Relaxed structures from a DFT study of P on Ge's site at the 90° Shockley partial in Ge (Fd-3m)

They can include metastable forms and reference structures, such as a clean host or a free molecule. Learned potentials proposed many of the starting structures, and made any amorphous part.

The defect in the dipole's cell (Ge575P, charge +1), relaxed in r2SCAN:
576
Lattice="19.6782 -19.7375 0.0104 21.9969 19.7375 -0.0297 0 0 16.0607" pbc="T T T"
Ge 20.505 -16.855 0.022
Ge 22.789 -16.024 0.018
Ge 15.741 -13.552 0.014
Ge 22.69 -13.563 0.01
Ge 18.057 -12.732 0.014
Ge 24.97 -12.703 0.005
Ge 11.009 -10.303 0.017
Ge 18.018 -10.263 0.009
Ge 24.933 -10.261 -0.001
Ge 20.338 -9.449 0.004
Ge 20.365 -6.983 0.004
Ge 8.614 -6.151 0.012
Ge 15.726 -6.157 0.001
Ge 22.686 -6.164 -0.004
Ge 29.539 -6.244 -0.003
Ge 29.537 -3.823 0.007
Ge 8.528 -3.673 0.003
Ge 15.829 -3.687 0.002
Ge 22.792 -3.698 -0.005
Ge 36.283 -3.736 0.029
Ge 3.831 -2.884 0.027
Ge 18.199 -2.876 -0.002
Ge 18.518 -0.421 0.006
Ge 38.263 -0.421 0.016
Ge 1.135 0.413 0.042
Ge 35.928 0.41 0.013
Ge 7.677 2.916 -0.002
Ge 21.161 2.872 -0.003
Ge 35.538 2.866 0.005
Ge 14.362 3.022 0.015
Ge 30.666 3.514 0.047
Ge 23.512 3.692 -0.006
Ge 37.845 3.718 -0.006
Ge 16.664 3.771 0.001
Ge 30.674 6.034 0.021
Ge 16.723 6.211 0.003
Ge 23.62 6.158 -0.004
Ge 33.01 6.93 -0.003
Ge 19.03 7.012 -0.004
Ge 25.964 6.96 -0.003
Ge 25.99 9.433 -0.003
Ge 19.047 9.465 0.002
Ge 28.325 10.243 0.009
Ge 14.451 10.273 0.012
Ge 21.354 10.282 -0.005
Ge 14.413 12.711 0.039
Ge 21.313 12.744 -0.002
Ge 28.294 12.725 -0.001
Ge 16.696 13.551 0.01
Ge 23.622 13.559 -0.006
Ge 23.519 16.023 -0.003
Ge 18.875 16.851 0.007
Ge 31.792 -2.924 0.101
Ge 3.498 -0.417 0.089
Ge 7.952 0.446 0.077
P 31.394 -0.588 0.274
Ge 13.925 0.644 0.274
Ge 11.606 0.65 1.307
Ge 11.046 3.003 1.843
Ge 12.195 -6.087 1.945
Ge 12.231 -3.581 1.878
Ge 24.326 0.396 1.933
Ge 8.72 7.069 1.937
Ge 17.049 -16.841 2.033
Ge 19.346 -16.015 2.031
Ge 19.232 -13.554 2.021
Ge 26.125 -13.525 1.998
Ge 14.547 -12.748 2.025
Ge 21.534 -12.737 2.015
Ge 14.52 -10.266 2.013
Ge 21.49 -10.278 2.01
Ge 28.374 -10.244 1.976
Ge 23.791 -9.453 2.008
Ge 30.692 -9.488 1.996
Ge 9.842 -9.445 2.027
Ge 16.852 -9.443 2.02
Ge 30.669 -7.069 1.997
Ge 16.877 -6.967 2.022
Ge 23.809 -7.003 2.005
Ge 9.844 -6.934 2.015
Ge 19.217 -6.16 2.014
Ge 26.112 -6.196 1.993
Ge 26.191 -3.753 1.99
Ge 5.034 -3.696 2.041
Ge 19.324 -3.692 2.019
Ge 21.669 -2.871 2.003
Ge 28.477 -2.937 2.003
Ge 35.152 -2.901 2.04
Ge 7.356 -2.832 2.047
Ge 14.673 -2.816 1.987
Ge 29.074 -0.556 1.978
Ge 21.958 -0.413 1.99
Ge 34.812 -0.45 2.027
Ge 17.488 0.425 2.037
Ge 39.379 0.431 2.009
Ge 31.961 2.725 2.046
Ge 4.268 2.886 2.02
Ge 17.723 2.885 2.013
Ge 24.672 2.85 1.989
Ge 27.073 3.626 1.977
Ge 34.288 3.645 2.013
Ge 20.045 3.705 2.006
Ge 6.515 3.767 1.983
Ge 13.276 3.9 1.996
Ge 27.14 6.108 1.99
Ge 34.221 6.125 2.005
Ge 20.152 6.168 2.005
Ge 13.301 6.307 2.007
Ge 29.506 6.89 2.028
Ge 15.609 7.047 2.009
Ge 22.474 6.989 2.001
Ge 29.518 9.402 2.012
Ge 15.604 9.48 2.017
Ge 22.505 9.455 2.005
Ge 17.901 10.292 2.008
Ge 24.828 10.27 2.002
Ge 17.856 12.741 2.011
Ge 24.798 12.741 2.005
Ge 20.15 13.563 2.006
Ge 27.12 13.569 2.006
Ge 20.043 16.019 2.006
Ge 22.331 16.848 2.002
Ge 22.022 19.315 2.01
Ge 32.942 -6.207 2.051
Ge 32.898 -3.765 2.102
Ge 15.175 -0.384 2.085
Ge 4.672 0.431 2.096
Ge 7.085 -0.359 2.202
Ge 32.41 0.261 2.255
Ge 11.74 -0.358 3.609
Ge 27.687 0.326 3.815
Ge 11.127 -2.767 3.912
Ge 9.893 3.854 3.865
Ge 9.874 6.279 3.921
Ge 20.514 -16.849 4.041
Ge 22.796 -16.014 4.038
Ge 15.75 -13.554 4.031
Ge 22.688 -13.559 4.025
Ge 18.065 -12.733 4.031
Ge 24.977 -12.732 4.017
Ge 11.007 -10.309 4.032
Ge 18.025 -10.267 4.024
Ge 24.931 -10.286 4.012
Ge 20.343 -9.453 4.019
Ge 27.225 -9.471 3.993
Ge 13.334 -9.429 4.012
Ge 20.37 -6.989 4.018
Ge 27.219 -7.045 4
Ge 13.347 -6.925 3.989
Ge 29.529 -6.314 4.005
Ge 22.687 -6.165 4.011
Ge 8.683 -6.063 4.033
Ge 15.707 -6.129 4.027
Ge 29.528 -3.918 3.98
Ge 22.793 -3.704 4.01
Ge 36.303 -3.733 4.034
Ge 15.783 -3.646 4.036
Ge 8.669 -3.54 4.028
Ge 3.803 -2.892 4.039
Ge 18.175 -2.86 4.027
Ge 25.111 -2.887 3.992
Ge 3.477 -0.425 4.047
Ge 25.362 -0.43 3.967
Ge 38.296 -0.414 4.019
Ge 1.15 0.422 4.03
Ge 20.863 0.416 4.031
Ge 35.964 0.42 3.984
Ge 28.196 2.75 3.995
Ge 14.297 2.911 3.98
Ge 21.172 2.874 4.011
Ge 35.545 2.87 4.018
Ge 7.625 3.017 4.018
Ge 16.608 3.717 4.014
Ge 23.524 3.691 3.993
Ge 37.852 3.72 4.013
Ge 30.677 5.994 4.037
Ge 16.7 6.175 4.015
Ge 23.632 6.162 4.003
Ge 33.007 6.92 4.013
Ge 19.012 6.989 4.01
Ge 25.979 6.966 3.993
Ge 12.164 7.075 4.012
Ge 19.036 9.446 4.011
Ge 26.009 9.449 4.003
Ge 12.151 9.495 4.015
Ge 14.456 10.284 4.021
Ge 21.344 10.27 4.012
Ge 28.349 10.277 4.008
Ge 14.423 12.719 4.037
Ge 21.305 12.733 4.013
Ge 28.342 12.778 4.007
Ge 23.612 13.55 4.011
Ge 16.707 13.554 4.018
Ge 23.501 16.012 4.01
Ge 18.894 16.854 4.015
Ge 31.758 -3.012 4.131
Ge 18.494 -0.404 4.088
Ge 14.033 0.447 4.064
Ge 30.68 3.451 4.062
Ge 8.049 0.627 4.305
Ge 31.279 -0.623 4.416
Ge 10.36 0.637 5.346
Ge 28.942 -0.595 5.667
Ge 10.927 2.98 5.873
Ge 19.232 -13.557 6.042
Ge 26.123 -13.511 6.04
Ge 14.554 -12.74 6.035
Ge 21.535 -12.737 6.036
Ge 14.524 -10.261 6.019
Ge 21.492 -10.276 6.03
Ge 28.382 -10.257 5.996
Ge 9.838 -9.45 6.038
Ge 23.795 -9.452 6.019
Ge 30.684 -9.459 6.031
Ge 16.855 -9.445 6.028
Ge 16.883 -6.974 6.024
Ge 23.814 -6.999 6.019
Ge 30.672 -7.038 6.032
Ge 9.841 -6.944 6.037
Ge 19.222 -6.165 6.023
Ge 26.119 -6.191 6.005
Ge 12.187 -6.093 6.012
Ge 5.016 -3.718 6.036
Ge 19.333 -3.701 6.023
Ge 26.194 -3.748 6.001
Ge 12.216 -3.589 5.988
Ge 28.501 -2.981 5.967
Ge 21.677 -2.873 6.016
Ge 35.164 -2.901 6.032
Ge 7.318 -2.826 6.025
Ge 21.982 -0.418 6.029
Ge 34.928 -0.429 5.996
Ge 24.318 0.415 5.992
Ge 39.419 0.428 6.019
Ge 4.272 2.898 6.036
Ge 17.707 2.881 6.026
Ge 24.659 2.867 6.005
Ge 13.237 3.745 5.997
Ge 20.04 3.699 6.014
Ge 27.044 3.656 5.982
Ge 34.316 3.661 6.038
Ge 6.525 3.789 6.047
Ge 27.128 6.13 6.005
Ge 34.232 6.138 6.02
Ge 13.27 6.192 6.003
Ge 20.148 6.165 6.018
Ge 29.491 6.912 6.015
Ge 8.734 7.047 5.956
Ge 15.573 7.006 6.018
Ge 22.475 6.98 6.011
Ge 22.503 9.447 6.017
Ge 29.511 9.414 6.013
Ge 15.587 9.453 6.027
Ge 17.892 10.263 6.016
Ge 24.828 10.257 6.013
Ge 17.857 12.712 6.014
Ge 24.792 12.727 6.015
Ge 20.148 13.556 6.021
Ge 27.112 13.55 6.014
Ge 20.049 16.016 6.022
Ge 22.34 16.848 6.023
Ge 22.078 19.323 6.028
Ge 17.041 -16.849 6.057
Ge 19.341 -16.02 6.052
Ge 32.968 -6.24 6.067
Ge 32.933 -3.816 6.1
Ge 14.626 -2.814 6.068
Ge 6.803 -0.387 6.136
Ge 4.5 0.427 6.082
Ge 17.314 0.434 6.096
Ge 32.004 2.748 6.103
Ge 14.891 -0.345 6.204
Ge 32.596 0.319 6.307
Ge 10.227 -0.392 7.625
Ge 27.943 0.336 7.797
Ge 10.848 -2.805 7.92
Ge 25.515 -0.429 7.94
Ge 9.894 3.84 7.913
Ge 15.735 -13.561 8.049
Ge 22.698 -13.555 8.044
Ge 18.053 -12.735 8.049
Ge 24.977 -12.692 8.038
Ge 11.007 -10.301 8.048
Ge 18.017 -10.266 8.042
Ge 24.945 -10.246 8.03
Ge 13.341 -9.455 8.027
Ge 20.338 -9.448 8.036
Ge 27.247 -9.429 8.002
Ge 13.372 -6.967 8.003
Ge 20.367 -6.983 8.036
Ge 27.261 -6.988 8.013
Ge 8.612 -6.15 8.042
Ge 15.723 -6.158 8.033
Ge 22.69 -6.161 8.026
Ge 29.567 -6.183 8.029
Ge 36.307 -3.782 8.017
Ge 8.526 -3.673 8.034
Ge 15.826 -3.687 8.034
Ge 22.8 -3.697 8.026
Ge 29.595 -3.736 8.025
Ge 18.196 -2.875 8.029
Ge 25.132 -2.874 8.006
Ge 18.518 -0.42 8.039
Ge 38.339 -0.428 8.024
Ge 20.853 0.42 8.014
Ge 36.032 0.382 7.992
Ge 28.216 2.799 7.97
Ge 35.527 2.823 8.048
Ge 7.676 2.916 8.03
Ge 21.163 2.875 8.025
Ge 14.363 3.021 8.045
Ge 30.632 3.565 8.03
Ge 23.516 3.694 8.014
Ge 37.83 3.71 8.039
Ge 16.663 3.776 8.03
Ge 30.659 6.067 8.026
Ge 16.721 6.218 8.031
Ge 23.622 6.159 8.023
Ge 9.866 6.263 7.965
Ge 33 6.931 8.02
Ge 12.167 7.038 8.006
Ge 19.03 7.014 8.026
Ge 25.968 6.956 8.017
Ge 25.99 9.429 8.025
Ge 12.156 9.459 8.01
Ge 19.045 9.467 8.03
Ge 28.327 10.234 8.027
Ge 14.455 10.265 8.04
Ge 21.354 10.279 8.026
Ge 21.313 12.74 8.03
Ge 28.294 12.719 8.024
Ge 16.713 13.519 8.019
Ge 23.623 13.556 8.027
Ge 23.52 16.019 8.031
Ge 18.888 16.839 8.027
Ge 20.515 -16.852 8.062
Ge 22.797 -16.017 8.054
Ge 3.831 -2.887 8.062
Ge 3.509 -0.419 8.136
Ge 1.155 0.417 8.102
Ge 7.949 0.445 8.111
Ge 14.423 12.698 8.065
Ge 31.905 -2.981 8.152
Ge 13.924 0.644 8.305
Ge 32.465 -0.635 8.638
Ge 11.605 0.649 9.337
Ge 34.751 -0.623 9.798
Ge 12.229 -3.58 9.908
Ge 11.046 3.002 9.873
Ge 26.126 -13.526 10.03
Ge 21.535 -12.733 10.047
Ge 14.497 -10.298 10.043
Ge 21.497 -10.271 10.041
Ge 28.373 -10.247 10.007
Ge 30.687 -9.491 10.023
Ge 23.8 -9.438 10.038
Ge 30.67 -7.071 10.022
Ge 23.826 -6.983 10.034
Ge 9.842 -6.933 10.045
Ge 19.209 -6.168 10.043
Ge 26.135 -6.166 10.021
Ge 12.193 -6.086 9.976
Ge 19.319 -3.698 10.047
Ge 26.226 -3.71 10.021
Ge 35.202 -3.011 10.046
Ge 21.667 -2.872 10.029
Ge 28.538 -2.909 10.046
Ge 14.671 -2.815 10.018
Ge 21.966 -0.415 10.016
Ge 28.778 -0.443 9.951
Ge 24.34 0.403 9.958
Ge 17.725 2.89 10.042
Ge 24.667 2.857 10.016
Ge 34.17 3.529 10.036
Ge 27.062 3.632 10.007
Ge 20.05 3.709 10.037
Ge 6.517 3.767 10.015
Ge 13.277 3.898 10.025
Ge 27.137 6.115 10.021
Ge 34.159 6.05 10.026
Ge 20.152 6.172 10.037
Ge 13.302 6.304 10.037
Ge 15.609 7.048 10.041
Ge 22.477 6.988 10.033
Ge 8.719 7.067 9.967
Ge 29.512 9.409 10.04
Ge 22.504 9.454 10.038
Ge 17.902 10.289 10.04
Ge 24.83 10.265 10.034
Ge 17.855 12.736 10.044
Ge 24.797 12.736 10.038
Ge 20.148 13.558 10.039
Ge 27.121 13.561 10.036
Ge 20.039 16.013 10.037
Ge 22.326 16.844 10.036
Ge 17.044 -16.853 10.066
Ge 19.342 -16.017 10.065
Ge 19.232 -13.556 10.053
Ge 14.501 -12.795 10.053
Ge 16.834 -9.463 10.05
Ge 9.838 -9.443 10.056
Ge 16.867 -6.982 10.052
Ge 32.961 -6.281 10.112
Ge 5.033 -3.703 10.074
Ge 7.354 -2.834 10.08
Ge 15.176 -0.383 10.116
Ge 4.676 0.43 10.14
Ge 17.488 0.429 10.067
Ge 39.357 0.417 10.06
Ge 31.708 2.758 10.115
Ge 4.272 2.885 10.054
Ge 29.499 6.903 10.054
Ge 15.605 9.479 10.052
Ge 22.01 19.31 10.057
Ge 32.94 -3.863 10.154
Ge 7.087 -0.361 10.239
Ge 31.077 0.356 10.365
Ge 11.741 -0.358 11.639
Ge 11.127 -2.767 11.943
Ge 35.712 0.347 11.93
Ge 9.894 3.852 11.895
Ge 24.978 -12.731 12.046
Ge 24.933 -10.284 12.041
Ge 20.334 -9.461 12.047
Ge 27.226 -9.466 12.021
Ge 13.33 -9.432 12.041
Ge 20.366 -6.995 12.045
Ge 27.221 -7.037 12.029
Ge 13.345 -6.927 12.018
Ge 29.531 -6.305 12.026
Ge 22.684 -6.166 12.038
Ge 29.55 -3.901 12.035
Ge 22.79 -3.705 12.035
Ge 25.11 -2.884 12.023
Ge 25.348 -0.426 12.009
Ge 38.143 -0.433 12.008
Ge 27.67 0.358 11.969
Ge 35.479 2.824 12.023
Ge 14.298 2.911 12.01
Ge 21.176 2.874 12.043
Ge 7.628 3.014 12.048
Ge 16.61 3.718 12.044
Ge 23.53 3.689 12.032
Ge 37.804 3.682 12.028
Ge 16.701 6.175 12.047
Ge 23.634 6.16 12.037
Ge 9.874 6.276 11.951
Ge 32.995 6.919 12.042
Ge 19.011 6.993 12.044
Ge 25.983 6.96 12.035
Ge 12.164 7.071 12.04
Ge 26.01 9.444 12.038
Ge 12.15 9.489 12.041
Ge 19.033 9.452 12.049
Ge 21.342 10.271 12.045
Ge 28.349 10.273 12.045
Ge 21.3 12.733 12.048
Ge 28.342 12.774 12.04
Ge 23.609 13.548 12.043
Ge 23.496 16.009 12.043
Ge 18.884 16.852 12.045
Ge 20.514 -16.853 12.07
Ge 22.796 -16.015 12.067
Ge 15.722 -13.585 12.055
Ge 22.689 -13.56 12.055
Ge 18.043 -12.753 12.056
Ge 11.004 -10.309 12.059
Ge 18.014 -10.283 12.052
Ge 8.682 -6.064 12.065
Ge 15.705 -6.131 12.056
Ge 36.309 -3.758 12.086
Ge 15.782 -3.648 12.064
Ge 8.669 -3.542 12.059
Ge 3.799 -2.896 12.071
Ge 18.173 -2.86 12.054
Ge 3.467 -0.429 12.084
Ge 18.498 -0.404 12.114
Ge 1.134 0.417 12.072
Ge 14.034 0.448 12.094
Ge 20.871 0.416 12.06
Ge 28.165 2.792 12.056
Ge 30.648 6.061 12.1
Ge 14.458 10.263 12.069
Ge 14.426 12.69 12.103
Ge 16.704 13.536 12.062
Ge 31.778 -2.992 12.153
Ge 30.606 3.555 12.157
Ge 8.055 0.626 12.337
Ge 31.208 -0.641 12.645
Ge 10.364 0.637 13.377
Ge 28.919 -0.64 13.808
Ge 10.928 2.981 13.903
Ge 14.52 -10.268 14.046
Ge 28.379 -10.26 14.024
Ge 23.788 -9.46 14.047
Ge 23.804 -7.008 14.047
Ge 26.106 -6.202 14.035
Ge 12.188 -6.093 14.041
Ge 26.166 -3.762 14.037
Ge 19.331 -3.702 14.049
Ge 12.217 -3.59 14.017
Ge 28.47 -3.027 14.019
Ge 21.675 -2.874 14.044
Ge 24.324 0.408 14.05
Ge 39.304 0.409 14.027
Ge 13.238 3.745 14.027
Ge 20.042 3.698 14.045
Ge 34.221 6.132 14.046
Ge 13.27 6.192 14.034
Ge 20.149 6.165 14.049
Ge 8.733 7.044 13.984
Ge 22.476 6.979 14.044
Ge 22.503 9.446 14.049
Ge 24.828 10.257 14.045
Ge 24.792 12.727 14.045
Ge 27.112 13.549 14.045
Ge 22.007 19.317 14.045
Ge 17.02 -16.858 14.069
Ge 19.325 -16.031 14.072
Ge 19.222 -13.567 14.066
Ge 26.122 -13.513 14.068
Ge 14.546 -12.749 14.061
Ge 21.527 -12.745 14.062
Ge 21.485 -10.284 14.057
Ge 9.839 -9.451 14.07
Ge 30.683 -9.467 14.054
Ge 16.851 -9.45 14.056
Ge 16.881 -6.978 14.052
Ge 30.662 -7.049 14.057
Ge 9.843 -6.945 14.067
Ge 19.22 -6.167 14.05
Ge 32.947 -6.226 14.113
Ge 32.9 -3.791 14.146
Ge 5.017 -3.719 14.066
Ge 35.146 -2.918 14.082
Ge 7.319 -2.828 14.055
Ge 14.627 -2.813 14.097
Ge 34.844 -0.466 14.077
Ge 21.986 -0.419 14.06
Ge 4.505 0.427 14.108
Ge 17.316 0.433 14.123
Ge 31.979 2.756 14.144
Ge 4.273 2.896 14.064
Ge 17.709 2.88 14.056
Ge 24.656 2.862 14.052
Ge 27.041 3.65 14.066
Ge 34.298 3.654 14.057
Ge 6.525 3.788 14.075
Ge 27.128 6.126 14.056
Ge 29.484 6.929 14.089
Ge 15.576 6.999 14.055
Ge 15.589 9.443 14.071
Ge 29.507 9.425 14.064
Ge 17.888 10.27 14.059
Ge 17.849 12.723 14.067
Ge 20.14 13.562 14.055
Ge 20.038 16.025 14.059
Ge 22.329 16.849 14.054
Ge 6.806 -0.388 14.165
Ge 14.892 -0.345 14.233
Ge 32.535 0.322 14.43
Ge 10.23 -0.392 15.655
Ge 9.894 3.841 15.943
Ge 27.233 -9.451 16.031
Ge 13.373 -6.966 16.031
Ge 27.232 -7.018 16.045
Ge 25.117 -2.877 16.045
Ge 10.851 -2.806 15.95
Ge 25.528 -0.433 16.002
Ge 27.969 0.254 15.976
Ge 20.851 0.417 16.044
Ge 28.233 2.736 16.035
Ge 9.866 6.264 15.995
Ge 12.166 7.041 16.036
Ge 12.154 9.462 16.039
Ge 13.344 -9.454 16.056
